Relaxed surfaces of CrTc9As19Te (Pm)

Miller indices refer to the conventional cell with roughly a = 5.6 Å, b = 15.1 Å, c = 6.3 Å, beta = 89.6°. A slab's termination, or an adsorbate's site, needn't be the most stable one. Unless it was free, the lattice is the bulk crystal's, which may come from another functional.

A (101) slab (38 As, 2 Cr, 18 Tc and 2 Te atoms, net moment 1.9 μB), relaxed in RPBE with the first 20 atoms held:
60
Lattice="8.5435 0 0 0 15.0303 0 0 0 22.6505" pbc="T T F"
As 1.886 1.521 10.024
As 1.87 4.526 10.036
As 1.878 7.515 10.041
As 1.87 10.505 10.036
As 1.886 13.509 10.024
As 7.588 0 11.097
As 7.415 3.047 11.168
As 7.405 6.028 11.154
As 7.405 9.002 11.154
As 7.415 11.983 11.168
Te 4.906 0 11.482
As 4.852 3.094 11.504
As 4.854 6.035 11.517
As 4.854 8.996 11.517
As 4.852 11.937 11.504
As 1.843 1.523 12.633
As 1.847 4.526 12.628
As 1.835 7.515 12.627
As 1.847 10.504 12.628
As 1.843 13.507 12.633
Te 0.822 0 7.399
As 1.052 3.053 7.885
As 1.011 6.024 7.856
As 1.011 9.006 7.856
As 1.052 11.977 7.885
As 5.579 1.51 8.584
As 5.628 4.513 8.608
As 5.623 7.515 8.611
As 5.628 10.517 8.608
As 5.579 13.521 8.584
Cr 3.616 0 9.102
Tc 7.984 1.529 9.176
Tc 3.73 3.053 9.223
Tc 8.016 4.53 9.202
Tc 3.733 6.028 9.23
Tc 8.018 7.515 9.188
Tc 3.733 9.003 9.23
Tc 8.016 10.501 9.202
Tc 3.73 11.977 9.223
Tc 7.984 13.501 9.176
Cr 0.062 0 13.447
Tc 8.533 3.04 13.442
Tc 8.526 6.024 13.439
Tc 8.526 9.006 13.439
Tc 8.533 11.991 13.442
Tc 4.272 1.537 13.512
Tc 4.242 4.535 13.478
Tc 4.236 7.515 13.481
Tc 4.242 10.495 13.478
Tc 4.272 13.494 13.512
As 6.704 1.476 14.079
As 6.64 4.506 14.057
As 6.635 7.515 14.061
As 6.64 10.525 14.057
As 6.704 13.554 14.079
As 2.765 0 14.794
As 2.699 3.027 14.809
As 2.688 6.021 14.813
As 2.688 9.009 14.813
As 2.699 12.003 14.809

A (101) slab (38 As, 2 Cr, 18 Tc and 2 Te atoms, net moment 2 μB), relaxed in RPBE with the first 35 atoms held:
60
Lattice="8.5435 0 0 0 15.0303 0 0 0 22.6505" pbc="T T F"
As 2.765 0 6.606
As 2.699 3.027 6.591
As 2.688 6.021 6.588
As 2.688 9.009 6.588
As 2.699 12.003 6.591
As 6.704 1.476 7.322
As 6.64 4.506 7.343
As 6.635 7.515 7.339
As 6.64 10.525 7.343
As 6.704 13.554 7.322
Tc 4.272 1.537 7.888
Tc 4.242 4.535 7.923
Tc 4.236 7.515 7.919
Tc 4.242 10.495 7.923
Tc 4.272 13.494 7.888
Cr 0.062 0 7.953
Tc 8.533 3.04 7.958
Tc 8.526 6.024 7.961
Tc 8.526 9.006 7.961
Tc 8.533 11.991 7.958
As 1.843 1.523 8.768
As 1.847 4.526 8.773
As 1.835 7.515 8.773
As 1.847 10.504 8.773
As 1.843 13.507 8.768
Te 4.906 0 9.918
As 4.852 3.094 9.896
As 4.854 6.035 9.883
As 4.854 8.996 9.883
As 4.852 11.937 9.896
As 7.415 3.047 10.232
As 7.405 6.028 10.247
As 7.405 9.002 10.247
As 7.415 11.983 10.232
As 7.588 0 10.304
As 1.922 1.457 11.306
As 1.936 4.511 11.253
As 1.937 7.515 11.263
As 1.936 10.519 11.253
As 1.922 13.574 11.306
Tc 8.02 1.526 12.21
Tc 3.736 3.033 12.163
Tc 8.065 4.527 12.172
Tc 3.743 6.023 12.161
Tc 8.066 7.515 12.189
Tc 3.743 9.007 12.161
Tc 8.065 10.503 12.172
Tc 3.736 11.998 12.163
Tc 8.02 13.504 12.21
Cr 3.659 0 12.293
As 5.616 1.508 12.818
As 5.651 4.503 12.783
As 5.651 7.515 12.786
As 5.651 10.527 12.783
As 5.616 13.522 12.818
As 1.15 3.047 13.43
As 1.15 11.983 13.43
As 1.127 6.02 13.454
As 1.127 9.011 13.454
Te 0.876 0 13.986

A (101) slab with H added as an adsorbate (38 As, 2 Cr, 1 H, 18 Tc and 2 Te atoms, net moment 1.7 μB), relaxed in RPBE with the first 35 atoms held:
61
Lattice="8.5435 0 0 0 15.0303 0 0 0 22.6505" pbc="T T F"
Te 0.822 0 6.149
As 1.052 3.053 6.635
As 1.011 6.024 6.606
As 1.011 9.006 6.606
As 1.052 11.977 6.635
As 5.579 1.51 7.334
As 5.579 13.521 7.334
As 5.628 4.513 7.358
As 5.623 7.515 7.361
As 5.628 10.517 7.358
Cr 3.616 0 7.852
Tc 7.984 1.529 7.926
Tc 8.018 7.515 7.938
Tc 7.984 13.501 7.926
Tc 3.73 3.053 7.973
Tc 8.016 4.53 7.952
Tc 3.733 6.028 7.98
Tc 3.733 9.003 7.98
Tc 8.016 10.501 7.952
Tc 3.73 11.977 7.973
As 1.886 1.521 8.774
As 1.87 4.526 8.786
As 1.878 7.515 8.791
As 1.87 10.505 8.786
As 1.886 13.509 8.774
As 7.588 0 9.847
As 7.415 3.047 9.918
As 7.405 6.028 9.904
As 7.405 9.002 9.904
As 7.415 11.983 9.918
Te 4.906 0 10.232
As 4.852 3.094 10.254
As 4.854 6.035 10.267
As 4.854 8.996 10.267
As 4.852 11.937 10.254
As 1.794 1.491 11.292
As 1.792 4.498 11.278
As 1.771 7.513 11.283
As 1.774 10.52 11.285
As 1.796 13.551 11.286
Cr 0.03 0.002 12.188
Tc 4.223 1.534 12.243
Tc 8.52 3.022 12.183
Tc 4.195 4.539 12.202
Tc 8.526 6.011 12.177
Tc 4.186 7.529 12.232
Tc 8.496 9.008 12.2
Tc 4.188 10.486 12.231
Tc 8.53 12.016 12.18
Tc 4.222 13.487 12.235
As 6.666 1.476 12.834
As 6.611 4.482 12.817
As 6.627 7.456 12.819
As 6.631 10.58 12.813
As 6.666 13.57 12.84
H 4.807 9.005 13.096
As 2.596 3.022 13.483
As 2.574 6.01 13.488
As 2.429 9.009 13.49
As 2.58 12.017 13.486
As 2.696 15.028 13.5

A (101) slab with H added as an adsorbate (38 As, 2 Cr, 1 H, 18 Tc and 2 Te atoms, net moment 2.2 μB), relaxed in RPBE with the first 35 atoms held:
61
Lattice="8.5435 0 0 0 15.0303 0 0 0 22.6505" pbc="T T F"
Te 0.822 0 6.149
As 1.052 3.053 6.635
As 1.011 6.024 6.606
As 1.011 9.006 6.606
As 1.052 11.977 6.635
As 5.579 1.51 7.334
As 5.579 13.521 7.334
As 5.628 4.513 7.358
As 5.623 7.515 7.361
As 5.628 10.517 7.358
Cr 3.616 0 7.852
Tc 7.984 1.529 7.926
Tc 8.018 7.515 7.938
Tc 7.984 13.501 7.926
Tc 3.73 3.053 7.973
Tc 8.016 4.53 7.952
Tc 3.733 6.028 7.98
Tc 3.733 9.003 7.98
Tc 8.016 10.501 7.952
Tc 3.73 11.977 7.973
As 1.886 1.521 8.774
As 1.87 4.526 8.786
As 1.878 7.515 8.791
As 1.87 10.505 8.786
As 1.886 13.509 8.774
As 7.588 0 9.847
As 7.415 3.047 9.918
As 7.405 6.028 9.904
As 7.405 9.002 9.904
As 7.415 11.983 9.918
Te 4.906 0 10.232
As 4.852 3.094 10.254
As 4.854 6.035 10.267
As 4.854 8.996 10.267
As 4.852 11.937 10.254
As 1.826 1.448 11.316
As 1.779 4.491 11.28
As 1.776 7.515 11.279
As 1.779 10.539 11.28
As 1.826 13.583 11.316
Cr 0.006 0 12.163
Tc 8.517 3.013 12.178
Tc 4.185 4.523 12.201
Tc 8.517 6.018 12.179
Tc 4.187 7.515 12.207
Tc 8.517 9.013 12.179
Tc 4.185 10.507 12.201
Tc 8.517 12.018 12.178
Tc 4.242 1.524 12.258
Tc 4.241 13.507 12.258
As 6.661 1.484 12.827
As 6.615 4.491 12.806
As 6.612 7.515 12.812
As 6.615 10.539 12.806
As 6.661 13.546 12.827
As 2.581 2.989 13.464
As 2.573 6.011 13.466
As 2.574 9.02 13.466
As 2.581 12.042 13.464
H 1.63 0 13.699
As 3.253 0 14.02

A (101) slab with H added as an adsorbate (38 As, 2 Cr, 1 H, 18 Tc and 2 Te atoms, net moment 1.7 μB), relaxed in RPBE with the first 35 atoms held:
61
Lattice="8.5435 0 0 0 15.0303 0 0 0 22.6505" pbc="T T F"
As 2.765 0 6.606
As 2.699 3.027 6.591
As 2.688 6.021 6.588
As 2.688 9.009 6.588
As 2.699 12.003 6.591
As 6.704 1.476 7.322
As 6.64 4.506 7.343
As 6.635 7.515 7.339
As 6.64 10.525 7.343
As 6.704 13.554 7.322
Tc 4.272 1.537 7.888
Tc 4.242 4.535 7.923
Tc 4.236 7.515 7.919
Tc 4.242 10.495 7.923
Tc 4.272 13.494 7.888
Cr 0.062 0 7.953
Tc 8.533 3.04 7.958
Tc 8.526 6.024 7.961
Tc 8.526 9.006 7.961
Tc 8.533 11.991 7.958
As 1.843 1.523 8.768
As 1.847 4.526 8.773
As 1.835 7.515 8.773
As 1.847 10.504 8.773
As 1.843 13.507 8.768
Te 4.906 0 9.918
As 4.852 3.094 9.896
As 4.854 6.035 9.883
As 4.854 8.996 9.883
As 4.852 11.937 9.896
As 7.415 3.047 10.232
As 7.405 6.028 10.247
As 7.405 9.002 10.247
As 7.415 11.983 10.232
As 7.588 0 10.304
As 1.922 4.498 11.249
As 1.911 1.459 11.306
As 1.939 7.512 11.263
As 1.94 10.52 11.254
As 1.908 13.583 11.302
Tc 8.013 1.526 12.212
Tc 3.731 3.029 12.161
Tc 8.059 4.535 12.172
Tc 3.726 6.015 12.157
Tc 8.066 7.53 12.215
Tc 3.755 9.004 12.179
Tc 8.067 10.49 12.2
Tc 3.72 12.008 12.158
Tc 8.013 13.495 12.208
Cr 3.654 0.001 12.293
As 5.609 1.507 12.823
As 5.645 4.483 12.797
As 5.626 7.458 12.8
As 5.627 10.58 12.792
As 5.608 13.539 12.826
H 7.451 9.013 13.072
As 1.141 3.043 13.435
As 1.159 11.995 13.439
As 1.131 6.009 13.461
As 1.28 9.007 13.464
Te 0.871 15.027 13.99

A (101) slab (38 As, 2 Cr, 18 Tc and 2 Te atoms, net moment 1.7 μB), relaxed in RPBE with the first 35 atoms held:
60
Lattice="8.5435 0 0 0 15.0303 0 0 0 22.6505" pbc="T T F"
Te 0.822 0 6.149
As 1.052 3.053 6.635
As 1.011 6.024 6.606
As 1.011 9.006 6.606
As 1.052 11.977 6.635
As 5.579 1.51 7.334
As 5.579 13.521 7.334
As 5.628 4.513 7.358
As 5.623 7.515 7.361
As 5.628 10.517 7.358
Cr 3.616 0 7.852
Tc 7.984 1.529 7.926
Tc 8.018 7.515 7.938
Tc 7.984 13.501 7.926
Tc 3.73 3.053 7.973
Tc 8.016 4.53 7.952
Tc 3.733 6.028 7.98
Tc 3.733 9.003 7.98
Tc 8.016 10.501 7.952
Tc 3.73 11.977 7.973
As 1.886 1.521 8.774
As 1.87 4.526 8.786
As 1.878 7.515 8.791
As 1.87 10.505 8.786
As 1.886 13.509 8.774
As 7.588 0 9.847
As 7.415 3.047 9.918
As 7.405 6.028 9.904
As 7.405 9.002 9.904
As 7.415 11.983 9.918
Te 4.906 0 10.232
As 4.852 3.094 10.254
As 4.854 6.035 10.267
As 4.854 8.996 10.267
As 4.852 11.937 10.254
As 1.787 1.496 11.288
As 1.78 4.512 11.283
As 1.777 7.515 11.281
As 1.78 10.518 11.283
As 1.787 13.535 11.288
Cr 0.036 0 12.19
Tc 4.219 1.534 12.24
Tc 8.516 3.026 12.18
Tc 4.19 4.532 12.206
Tc 8.513 6.022 12.182
Tc 4.187 7.515 12.208
Tc 8.513 9.008 12.182
Tc 4.19 10.499 12.206
Tc 8.515 12.005 12.18
Tc 4.219 13.497 12.24
As 6.665 1.475 12.829
As 6.61 4.501 12.808
As 6.603 7.515 12.816
As 6.61 10.529 12.808
As 6.665 13.556 12.829
As 2.664 0 13.478
As 2.588 3.023 13.48
As 2.58 6.021 13.479
As 2.58 9.009 13.479
As 2.588 12.007 13.48

A (101) slab with OH added as an adsorbate (38 As, 2 Cr, 1 H, 1 O, 18 Tc and 2 Te atoms, net moment 2.1 μB), relaxed in RPBE with the first 35 atoms held:
62
Lattice="8.5435 0 0 0 15.0303 0 0 0 22.6505" pbc="T T F"
Te 0.822 0 6.149
As 1.052 3.053 6.635
As 1.011 6.024 6.606
As 1.011 9.006 6.606
As 1.052 11.977 6.635
As 5.579 1.51 7.334
As 5.579 13.521 7.334
As 5.628 4.513 7.358
As 5.623 7.515 7.361
As 5.628 10.517 7.358
Cr 3.616 0 7.852
Tc 7.984 1.529 7.926
Tc 8.018 7.515 7.938
Tc 7.984 13.501 7.926
Tc 3.73 3.053 7.973
Tc 8.016 4.53 7.952
Tc 3.733 6.028 7.98
Tc 3.733 9.003 7.98
Tc 8.016 10.501 7.952
Tc 3.73 11.977 7.973
As 1.886 1.521 8.774
As 1.87 4.526 8.786
As 1.878 7.515 8.791
As 1.87 10.505 8.786
As 1.886 13.509 8.774
As 7.588 0 9.847
As 7.415 3.047 9.918
As 7.405 6.028 9.904
As 7.405 9.002 9.904
As 7.415 11.983 9.918
Te 4.906 0 10.232
As 4.852 3.094 10.254
As 4.854 6.035 10.267
As 4.854 8.996 10.267
As 4.852 11.937 10.254
As 1.813 1.453 11.307
As 1.777 4.5 11.277
As 1.775 7.516 11.281
As 1.776 10.533 11.276
As 1.809 13.578 11.31
Tc 8.512 3.026 12.174
Tc 4.181 4.524 12.197
Tc 8.512 6.022 12.18
Tc 4.184 7.516 12.208
Tc 8.511 9.01 12.18
Tc 4.18 10.509 12.195
Tc 8.504 12.001 12.171
Cr 0.037 0.001 12.269
Tc 4.223 1.521 12.269
Tc 4.211 13.518 12.28
As 6.659 1.506 12.826
As 6.605 4.503 12.811
As 6.606 7.516 12.812
As 6.602 10.529 12.812
As 6.654 13.522 12.827
As 2.573 2.995 13.457
As 2.574 6.012 13.47
As 2.574 9.023 13.469
As 2.562 12.036 13.458
O 1.224 14.977 13.928
As 3.409 0.004 14.064
H 0.924 0.529 14.648

A (101) slab (38 As, 2 Cr, 18 Tc and 2 Te atoms, net moment 2 μB), relaxed in RPBE with the first 35 atoms held:
60
Lattice="8.5435 0 0 0 15.0303 0 0 0 22.6505" pbc="T T F"
Te 0.822 0 6.149
As 1.052 3.053 6.635
As 1.011 6.024 6.606
As 1.011 9.006 6.606
As 1.052 11.977 6.635
As 5.579 1.51 7.334
As 5.579 13.521 7.334
As 5.628 4.513 7.358
As 5.623 7.515 7.361
As 5.628 10.517 7.358
Cr 3.616 0 7.852
Tc 7.984 1.529 7.926
Tc 8.018 7.515 7.938
Tc 7.984 13.501 7.926
Tc 3.73 3.053 7.973
Tc 8.016 4.53 7.952
Tc 3.733 6.028 7.98
Tc 3.733 9.003 7.98
Tc 8.016 10.501 7.952
Tc 3.73 11.977 7.973
As 1.886 1.521 8.774
As 1.87 4.526 8.786
As 1.878 7.515 8.791
As 1.87 10.505 8.786
As 1.886 13.509 8.774
As 7.588 0 9.847
As 7.415 3.047 9.918
As 7.405 6.028 9.904
As 7.405 9.002 9.904
As 7.415 11.983 9.918
Te 4.906 0 10.232
As 4.852 3.094 10.254
As 4.854 6.035 10.267
As 4.854 8.996 10.267
As 4.852 11.937 10.254
As 1.784 4.485 11.281
As 1.774 7.515 11.28
As 1.784 10.545 11.281
As 1.804 1.429 11.361
As 1.804 13.601 11.361
Cr 8.463 0 12.102
Tc 8.521 3.015 12.183
Tc 4.181 4.517 12.194
Tc 8.516 6.013 12.176
Tc 4.182 7.515 12.208
Tc 8.516 9.018 12.176
Tc 4.181 10.513 12.194
Tc 8.521 12.015 12.183
Tc 4.232 1.523 12.294
Tc 4.232 13.507 12.294
As 6.688 1.503 12.795
As 6.607 4.505 12.81
As 6.613 7.515 12.807
As 6.607 10.525 12.81
As 6.688 13.527 12.795
As 2.591 2.97 13.502
As 2.57 6.001 13.464
As 2.569 9.029 13.464
As 2.591 12.06 13.502
As 4.025 0 14.156
